Relaxed crystal structures

Ag2ZnSnSe2S2 (C2), relaxed in r2SCAN+rVV10:
{"group": "C2", "cell": {"a": 13.595, "b": 5.558, "c": 5.6, "beta": 114.25}, "sites": [["Ag", "4c", 0.2506, 0, 0.2921], ["Zn", "2a", 0, 0.4874, 0], ["Sn", "2b", 0, -0.0018, 0.5], ["Se", "4c", 0.1227, 0.7391, 0.8816], ["S", "4c", 0.1107, 0.2521, 0.3552]]}

Ag2ZnSnSe2S2 (P1), relaxed in r2SCAN+rVV10:
{"group": "P1", "cell": {"a": 5.929, "b": 5.914, "c": 6.928, "alpha": 64.26, "beta": 65, "gamma": 89.8}, "sites": [["Ag", "1a", 0.02, 0, 0], ["Ag", "1a", 0.7318, 0.1953, 0.4969], ["Zn", "1a", 0.2433, 0.7392, 0.5034], ["Sn", "1a", 0.4906, 0.4832, 0.0014], ["S", "1a", 0.145, 0.1016, 0.2626], ["S", "1a", 0.3524, 0.8271, 0.7538], ["Se", "1a", 0.6042, 0.6166, 0.257], ["Se", "1a", 0.8757, 0.381, 0.73]]}

Cu2CdSnSe2S2 (C2), relaxed in r2SCAN+rVV10:
{"group": "C2", "cell": {"a": 12.447, "b": 5.682, "c": 5.694, "beta": 116.73}, "sites": [["Cu", "4c", 0.2504, 0, 0.2795], ["Cd", "2a", 0, 0.4921, 0], ["Sn", "2b", 0, 0.0108, 0.5], ["Se", "4c", 0.1435, 0.7597, 0.8869], ["S", "4c", 0.1378, 0.2459, 0.3942]]}

Ag2CdGeSe2S2 (C2), relaxed in r2SCAN+rVV10:
{"group": "C2", "cell": {"a": 13.141, "b": 5.683, "c": 5.721, "beta": 115.16}, "sites": [["Ag", "4c", 0.2495, 0, 0.2928], ["Cd", "2a", 0, 0.5292, 0], ["Ge", "2b", 0, 0.0284, 0.5], ["Se", "4c", 0.126, 0.7924, 0.8441], ["S", "4c", 0.1094, 0.2455, 0.373]]}

Ag2ZnGeSe2S2 (C2), relaxed in r2SCAN+rVV10:
{"group": "C2", "cell": {"a": 13.442, "b": 5.395, "c": 5.456, "beta": 113.67}, "sites": [["Ag", "4c", 0.2506, 0, 0.2986], ["Zn", "2a", 0, 0.4967, 0], ["Ge", "2b", 0, 0.0064, 0.5], ["Se", "4c", 0.1183, 0.7598, 0.8602], ["S", "4c", 0.1046, 0.243, 0.3611]]}
